Relaxed structures from a DFT study of SiIN(C(CH3)(NCH(CH3)2))(CH(CH3)2) adsorbed on Ni-terminated δ-Ni2Si(100) (axes b < a < c)

They can include metastable forms and reference structures, such as a clean host or a free molecule. Learned potentials proposed many of the starting structures, and made any amorphous part.

A slab (C8H17IN2Ni72Si37), relaxed in rev-vdW-DF2 with the first 48 atoms held:
137
Lattice="13.1821 0 0 -5.6624 11.904 0 0 0 25" pbc="T T F"
Ni -0.02 1.707 6
Ni 10.021 3.691 6
Ni 6.881 5.675 6
Ni 3.74 7.659 6
Ni 0.599 9.643 6
Ni -2.542 11.627 6
Ni 4.464 1.849 6.646
Ni 1.323 3.833 6.646
Ni -1.818 5.817 6.646
Ni 8.223 7.801 6.646
Ni 5.083 9.785 6.646
Ni 1.942 11.769 6.646
Si 8.826 1.8 6.872
Si 5.686 3.784 6.872
Si 2.545 5.768 6.872
Si -0.596 7.752 6.872
Si -3.737 9.736 6.872
Si 6.305 11.72 6.872
Si 2.235 1.8 7.232
Si -0.905 3.784 7.232
Si 9.136 5.768 7.232
Si 5.995 7.752 7.232
Si 2.854 9.736 7.232
Si -0.286 11.72 7.232
Ni 11.055 1.849 7.459
Ni 7.914 3.833 7.459
Ni 4.773 5.817 7.459
Ni 1.632 7.801 7.459
Ni -1.508 9.785 7.459
Ni -4.649 11.769 7.459
Ni 6.571 1.707 8.104
Ni 3.43 3.691 8.104
Ni 0.289 5.675 8.104
Ni -2.851 7.659 8.104
Ni 7.19 9.643 8.104
Ni 4.049 11.627 8.104
Ni 3.47 0.277 8.508
Ni 0.33 2.261 8.508
Ni 10.371 4.245 8.508
Ni 7.23 6.229 8.508
Ni 4.09 8.213 8.508
Ni 0.949 10.197 8.508
Ni 12.169 0.135 9.154
Ni 9.028 2.119 9.154
Ni 5.887 4.103 9.154
Ni 2.747 6.087 9.154
Ni -0.394 8.071 9.154
Ni -3.535 10.055 9.154
Si 4.675 2.166 9.334
Si 1.523 4.151 9.31
Si -1.618 6.135 9.336
Si 8.42 8.121 9.343
Si 7.812 0.186 9.36
Si 5.283 10.108 9.363
Si 1.187 0.144 9.786
Si 11.225 2.127 9.793
Si 8.092 4.112 9.79
Si 4.95 6.097 9.781
Si 1.806 8.076 9.782
Si -1.326 10.077 9.781
Ni 5.566 0.108 9.919
Ni 2.423 2.087 9.89
Ni -0.724 4.075 9.902
Ni 9.327 6.058 9.924
Ni 6.174 8.042 9.93
Ni 3.033 10.021 9.934
Ni 10.034 0.235 10.54
Ni 6.904 2.227 10.54
Ni -2.525 8.18 10.506
Ni 7.511 10.161 10.535
Ni 3.76 4.185 10.556
Ni 0.596 6.172 10.626
Ni 0.007 1.755 11.036
Ni 6.913 5.722 11.035
Ni 3.764 7.713 11.038
Ni 0.628 9.689 11.044
Ni -2.515 11.681 11.036
Ni 10.049 3.746 11.056
Ni 1.297 3.808 11.53
Ni 4.451 1.836 11.562
Ni -1.797 5.785 11.585
Ni 8.216 7.785 11.572
Ni 5.067 9.765 11.595
Ni 1.928 11.749 11.59
Si 2.496 5.692 12.117
Si -0.607 7.733 12.081
Si 2.231 1.787 12.196
Ni 11.026 1.804 12.218
Si -0.913 3.723 12.211
Ni 7.891 3.8 12.236
Ni 4.763 5.799 12.194
Si 9.094 5.751 12.224
Ni 1.63 7.77 12.239
Ni -1.548 9.774 12.22
Ni -4.677 11.749 12.214
Si -0.303 11.714 12.239
Si 8.771 1.718 12.323
Si 5.635 3.706 12.279
Si 5.992 7.74 12.26
Si -3.802 9.672 12.252
Si 2.842 9.725 12.266
Si 6.249 11.635 12.337
Ni 6.535 1.665 12.903
Ni 3.391 3.677 12.912
Ni -2.854 7.601 12.871
Ni 7.165 9.6 12.91
Ni 4.016 11.582 12.92
Ni 0.218 5.514 13.149
Si -1.604 6.382 14.202
H 0.655 2.711 14.405
H 3.075 3.252 14.581
H -0.614 9.848 14.623
H 3.401 5.06 14.955
N 0.785 5.427 15.045
C 2.95 4.122 15.304
H -2.879 8.806 15.254
C 0.691 2.978 15.471
N -0.608 7.196 15.503
H 0.848 9.478 15.558
C -0.237 9.645 15.64
C 1.469 4.274 15.687
I 10.255 4.715 15.653
H -0.34 3.069 15.839
C 0.461 6.444 15.841
H 1.19 2.157 16.011
H 3.543 3.767 16.162
C -0.964 8.438 16.235
C -2.475 8.655 16.269
H -0.411 10.541 16.256
H -2.997 7.804 16.727
H 1.442 4.454 16.772
H -2.694 9.561 16.853
H 2.217 6.282 17.091
C 1.243 6.78 17.085
H 1.426 7.861 17.124
H -0.64 8.3 17.279
H 0.693 6.503 17.999

A slab (C8H17IN2Ni72Si37), relaxed in rev-vdW-DF2 with the first 48 atoms held:
137
Lattice="13.1821 0 0 -5.6624 11.904 0 0 0 25" pbc="T T F"
Ni -0.02 1.707 6
Ni 10.021 3.691 6
Ni 6.881 5.675 6
Ni 3.74 7.659 6
Ni 0.599 9.643 6
Ni -2.542 11.627 6
Ni 4.464 1.849 6.646
Ni 1.323 3.833 6.646
Ni -1.818 5.817 6.646
Ni 8.223 7.801 6.646
Ni 5.083 9.785 6.646
Ni 1.942 11.769 6.646
Si 8.826 1.8 6.872
Si 5.686 3.784 6.872
Si 2.545 5.768 6.872
Si -0.596 7.752 6.872
Si -3.737 9.736 6.872
Si 6.305 11.72 6.872
Si 2.235 1.8 7.232
Si -0.905 3.784 7.232
Si 9.136 5.768 7.232
Si 5.995 7.752 7.232
Si 2.854 9.736 7.232
Si -0.286 11.72 7.232
Ni 11.055 1.849 7.459
Ni 7.914 3.833 7.459
Ni 4.773 5.817 7.459
Ni 1.632 7.801 7.459
Ni -1.508 9.785 7.459
Ni -4.649 11.769 7.459
Ni 6.571 1.707 8.104
Ni 3.43 3.691 8.104
Ni 0.289 5.675 8.104
Ni -2.851 7.659 8.104
Ni 7.19 9.643 8.104
Ni 4.049 11.627 8.104
Ni 3.47 0.277 8.508
Ni 0.33 2.261 8.508
Ni 10.371 4.245 8.508
Ni 7.23 6.229 8.508
Ni 4.09 8.213 8.508
Ni 0.949 10.197 8.508
Ni 12.169 0.135 9.154
Ni 9.028 2.119 9.154
Ni 5.887 4.103 9.154
Ni 2.747 6.087 9.154
Ni -0.394 8.071 9.154
Ni -3.535 10.055 9.154
Si 1.528 4.133 9.34
Si 8.419 8.127 9.3
Si 5.28 10.116 9.345
Si 7.805 0.192 9.368
Si 4.67 2.171 9.374
Si -1.618 6.133 9.353
Si -1.325 10.079 9.725
Si 1.201 0.141 9.799
Si 11.227 2.132 9.793
Si 8.097 4.115 9.79
Si 4.948 6.092 9.784
Si 1.83 8.094 9.772
Ni 5.556 0.105 9.94
Ni 2.42 2.074 9.94
Ni -0.731 4.082 9.936
Ni 9.333 6.083 9.898
Ni 6.168 8.049 9.883
Ni 3.039 10.034 9.928
Ni 10.034 0.246 10.543
Ni 6.893 2.223 10.539
Ni 3.758 4.191 10.533
Ni 0.656 6.157 10.499
Ni 7.498 10.168 10.528
Ni -2.542 8.258 10.704
Ni 0.01 1.76 11.033
Ni 6.913 5.726 11.032
Ni 3.791 7.704 11.031
Ni 0.591 9.706 11.02
Ni 10.055 3.759 11.066
Ni -2.486 11.523 11.101
Ni 8.193 7.794 11.513
Ni 4.418 1.778 11.598
Ni 1.305 3.823 11.577
Ni -1.887 5.867 11.64
Ni 5.064 9.777 11.575
Ni 1.924 11.742 11.596
Si -0.533 7.762 11.771
Ni 11.031 1.826 12.222
Si -0.91 3.764 12.236
Ni 7.864 3.781 12.224
Si 9.038 5.729 12.179
Ni 4.769 5.762 12.205
Si 5.969 7.738 12.191
Ni 1.662 7.767 12.206
Si -3.781 9.68 12.201
Ni -4.688 11.748 12.212
Si 8.77 1.716 12.336
Si 2.206 1.772 12.267
Si 5.61 3.659 12.321
Si 2.519 5.676 12.282
Si 2.843 9.729 12.261
Si 6.243 11.645 12.33
Si -0.308 11.664 12.265
Ni -1.498 9.677 12.589
Ni 6.529 1.636 12.912
Ni 3.392 3.632 12.906
Ni 0.246 5.674 12.877
Ni 7.167 9.593 12.874
Ni 4.018 11.586 12.918
Ni -3.146 7.516 13.219
Si -1.372 6.479 14.072
H 7.872 8.601 14.425
H 11.35 3.157 14.922
H 6.771 6.413 14.852
N 9.313 7.283 15.04
I -0.827 9.126 15.009
H 0.353 4.5 15.335
C 8.089 8.06 15.381
H 5.95 7.838 15.526
N -2.133 5.848 15.558
C 6.843 7.201 15.618
C 9.875 6.466 15.908
H 9.945 3.407 15.977
C 11.045 3.403 15.953
H -3.987 9.782 16.09
C -0.028 4.755 16.337
C -1.555 4.752 16.382
C 8.335 9.171 16.402
H 7.448 9.821 16.442
H 11.407 2.601 16.613
H 0.381 5.736 16.621
H 6.806 6.72 16.605
H 0.354 4.002 17.041
C 9.347 6.2 17.293
H -1.839 4.942 17.427
H 9.09 5.137 17.412
H 8.529 8.799 17.418
H 8.464 6.79 17.52
H -3.062 6.443 18.037

A slab (C8H17IN2Ni72Si37), relaxed in rev-vdW-DF2 with the first 48 atoms held:
137
Lattice="13.1821 0 0 -5.6624 11.904 0 0 0 25" pbc="T T F"
Ni -0.02 1.707 6
Ni 10.021 3.691 6
Ni 6.881 5.675 6
Ni 3.74 7.659 6
Ni 0.599 9.643 6
Ni -2.542 11.627 6
Ni 4.464 1.849 6.646
Ni 1.323 3.833 6.646
Ni -1.818 5.817 6.646
Ni 8.223 7.801 6.646
Ni 5.083 9.785 6.646
Ni 1.942 11.769 6.646
Si 8.826 1.8 6.872
Si 5.686 3.784 6.872
Si 2.545 5.768 6.872
Si -0.596 7.752 6.872
Si -3.737 9.736 6.872
Si 6.305 11.72 6.872
Si 2.235 1.8 7.232
Si -0.905 3.784 7.232
Si 9.136 5.768 7.232
Si 5.995 7.752 7.232
Si 2.854 9.736 7.232
Si -0.286 11.72 7.232
Ni 11.055 1.849 7.459
Ni 7.914 3.833 7.459
Ni 4.773 5.817 7.459
Ni 1.632 7.801 7.459
Ni -1.508 9.785 7.459
Ni -4.649 11.769 7.459
Ni 6.571 1.707 8.104
Ni 3.43 3.691 8.104
Ni 0.289 5.675 8.104
Ni -2.851 7.659 8.104
Ni 7.19 9.643 8.104
Ni 4.049 11.627 8.104
Ni 3.47 0.277 8.508
Ni 0.33 2.261 8.508
Ni 10.371 4.245 8.508
Ni 7.23 6.229 8.508
Ni 4.09 8.213 8.508
Ni 0.949 10.197 8.508
Ni 12.169 0.135 9.154
Ni 9.028 2.119 9.154
Ni 5.887 4.103 9.154
Ni 2.747 6.087 9.154
Ni -0.394 8.071 9.154
Ni -3.535 10.055 9.154
Si 7.819 0.185 9.347
Si 4.675 2.165 9.295
Si -1.637 6.131 9.34
Si 1.52 4.151 9.351
Si 8.425 8.127 9.374
Si 5.292 10.107 9.368
Si 4.96 6.109 9.726
Si 1.188 0.152 9.79
Si 11.237 2.127 9.793
Si 8.082 4.121 9.799
Si 1.812 8.106 9.772
Si -1.336 10.061 9.784
Ni 5.572 0.099 9.882
Ni 2.435 2.114 9.891
Ni -0.712 4.069 9.941
Ni 9.304 6.052 9.94
Ni 6.179 8.039 9.941
Ni 3.044 10.03 9.93
Ni 10.046 0.24 10.544
Ni 6.915 2.21 10.529
Ni 0.564 6.212 10.499
Ni -2.542 8.17 10.534
Ni 7.518 10.156 10.54
Ni 3.836 4.224 10.701
Ni 10.057 3.74 11.032
Ni 3.802 7.679 11.023
Ni 0.616 9.711 11.03
Ni -2.51 11.677 11.032
Ni 0.027 1.768 11.069
Ni 6.763 5.678 11.102
Ni 4.474 1.816 11.505
Ni 1.396 3.793 11.64
Ni -1.824 5.799 11.576
Ni 8.177 7.73 11.598
Ni 5.066 9.756 11.596
Ni 1.943 11.75 11.578
Si 2.524 5.833 11.763
Si 2.246 1.695 12.165
Ni 11.044 1.818 12.227
Si 5.66 3.717 12.194
Si -0.927 3.774 12.246
Ni 7.914 3.787 12.213
Ni 1.587 7.816 12.201
Ni -1.558 9.758 12.206
Ni -4.674 11.704 12.228
Si -0.288 11.688 12.19
Si 8.785 1.71 12.337
Si 9.12 5.729 12.266
Si -0.671 7.691 12.289
Si 5.952 7.706 12.266
Si -3.819 9.614 12.32
Si 2.854 9.722 12.263
Si 6.254 11.632 12.333
Ni 4.668 5.773 12.583
Ni 6.531 1.663 12.878
Ni 0.296 5.642 12.877
Ni -2.891 7.599 12.908
Ni 7.143 9.573 12.913
Ni 4.027 11.581 12.92
Ni 3.446 3.351 13.217
Si 1.711 4.484 14.034
H 5.253 1.765 14.442
H -1.956 11.718 14.935
N 3.426 2.498 14.999
I 3.887 6.016 15.019
H -0.707 1.702 15.188
H -0.517 4.184 15.31
C 4.644 1.733 15.38
N 1.361 3.418 15.417
H -0.275 11.622 15.497
C 4.43 0.24 15.648
C 2.375 2.583 15.795
C 0.023 3.562 16.05
C -0.761 2.252 16.14
H 5.7 3.485 16.102
H 11.362 2.482 16.33
C 5.493 2.456 16.427
H 6.452 1.928 16.538
H 4.091 0.018 16.668
H 1.862 0.789 16.849
H -0.416 1.593 16.948
C 2.238 1.8 17.073
H 0.599 5.322 17.186
C 0.043 4.386 17.34
H 5.014 2.499 17.416
H 3.199 1.695 17.581
H -0.99 4.646 17.618
H 1.538 2.281 17.757
H 0.49 3.857 18.192

A slab (C8H17IN2Ni72Si37), relaxed in rev-vdW-DF2 with the first 48 atoms held:
137
Lattice="13.1821 0 0 -5.6624 11.904 0 0 0 25" pbc="T T F"
Ni -0.02 1.707 6
Ni 10.021 3.691 6
Ni 6.881 5.675 6
Ni 3.74 7.659 6
Ni 0.599 9.643 6
Ni -2.542 11.627 6
Ni 4.464 1.849 6.646
Ni 1.323 3.833 6.646
Ni -1.818 5.817 6.646
Ni 8.223 7.801 6.646
Ni 5.083 9.785 6.646
Ni 1.942 11.769 6.646
Si 8.826 1.8 6.872
Si 5.686 3.784 6.872
Si 2.545 5.768 6.872
Si -0.596 7.752 6.872
Si -3.737 9.736 6.872
Si 6.305 11.72 6.872
Si 2.235 1.8 7.232
Si -0.905 3.784 7.232
Si 9.136 5.768 7.232
Si 5.995 7.752 7.232
Si 2.854 9.736 7.232
Si -0.286 11.72 7.232
Ni 11.055 1.849 7.459
Ni 7.914 3.833 7.459
Ni 4.773 5.817 7.459
Ni 1.632 7.801 7.459
Ni -1.508 9.785 7.459
Ni -4.649 11.769 7.459
Ni 6.571 1.707 8.104
Ni 3.43 3.691 8.104
Ni 0.289 5.675 8.104
Ni -2.851 7.659 8.104
Ni 7.19 9.643 8.104
Ni 4.049 11.627 8.104
Ni 3.47 0.277 8.508
Ni 0.33 2.261 8.508
Ni 10.371 4.245 8.508
Ni 7.23 6.229 8.508
Ni 4.09 8.213 8.508
Ni 0.949 10.197 8.508
Ni 12.169 0.135 9.154
Ni 9.028 2.119 9.154
Ni 5.887 4.103 9.154
Ni 2.747 6.087 9.154
Ni -0.394 8.071 9.154
Ni -3.535 10.055 9.154
Si 4.672 2.165 9.347
Si 1.524 4.146 9.31
Si -1.618 6.134 9.331
Si 8.42 8.121 9.341
Si 7.81 0.187 9.359
Si 5.282 10.109 9.36
Si 1.188 0.146 9.787
Si 11.226 2.128 9.794
Si 8.093 4.11 9.791
Si 4.957 6.101 9.776
Si 1.808 8.08 9.782
Si -1.328 10.075 9.783
Ni 5.564 0.106 9.925
Ni 2.421 2.086 9.911
Ni -0.723 4.074 9.907
Ni 9.328 6.059 9.922
Ni 6.174 8.044 9.928
Ni 3.034 10.023 9.934
Ni 10.037 0.24 10.543
Ni 6.899 2.227 10.542
Ni 3.776 4.193 10.525
Ni -2.529 8.18 10.515
Ni 7.51 10.161 10.534
Ni 0.596 6.181 10.613
Ni 0.006 1.754 11.042
Ni 6.915 5.719 11.033
Ni 3.768 7.705 11.04
Ni 0.622 9.684 11.047
Ni -2.519 11.676 11.04
Ni 10.053 3.749 11.055
Ni 1.293 3.812 11.531
Ni 4.447 1.824 11.579
Ni -1.796 5.789 11.578
Ni 8.208 7.782 11.569
Ni 5.065 9.765 11.59
Ni 1.926 11.744 11.587
Si 2.52 5.7 12.054
Si -0.609 7.733 12.102
Si 2.215 1.781 12.235
Ni 11.031 1.817 12.227
Si -0.895 3.74 12.232
Ni 7.889 3.794 12.235
Si 9.085 5.744 12.219
Ni 4.773 5.782 12.2
Ni 1.634 7.771 12.241
Si -3.805 9.664 12.246
Ni -1.554 9.766 12.226
Ni -4.681 11.743 12.215
Si -0.303 11.702 12.248
Si 8.772 1.714 12.303
Si 5.634 3.691 12.309
Si 5.984 7.737 12.257
Si 2.844 9.723 12.266
Si 6.245 11.638 12.325
Ni 6.538 1.653 12.91
Ni 3.382 3.657 12.859
Ni -2.87 7.575 12.877
Ni 7.159 9.598 12.905
Ni 4.015 11.584 12.918
Ni 0.231 5.59 13.115
Si -1.661 6.258 14.169
H 2.193 4.127 14.338
H -0.816 9.711 14.76
N 0.899 5.575 14.98
H 3.526 6.104 15.224
H -3.099 8.577 15.208
C 1.956 4.595 15.33
I 10.371 4.368 15.506
N -0.775 7.046 15.535
H 4.087 4.472 15.641
H 0.548 2.987 15.686
C 3.282 5.204 15.81
H 0.575 9.363 15.812
C -0.519 9.489 15.8
C 0.351 6.365 15.888
C 1.429 3.433 16.171
C -2.755 8.388 16.24
H 2.206 2.659 16.256
C -1.238 8.231 16.296
H -0.78 10.355 16.426
H -3.27 7.493 16.617
H 3.298 5.465 16.876
H -3.055 9.252 16.85
H 1.137 3.74 17.186
C 0.854 6.524 17.298
H 1.335 7.506 17.429
H -0.973 8.072 17.353
H 1.576 5.757 17.567
H 0.011 6.463 18.001
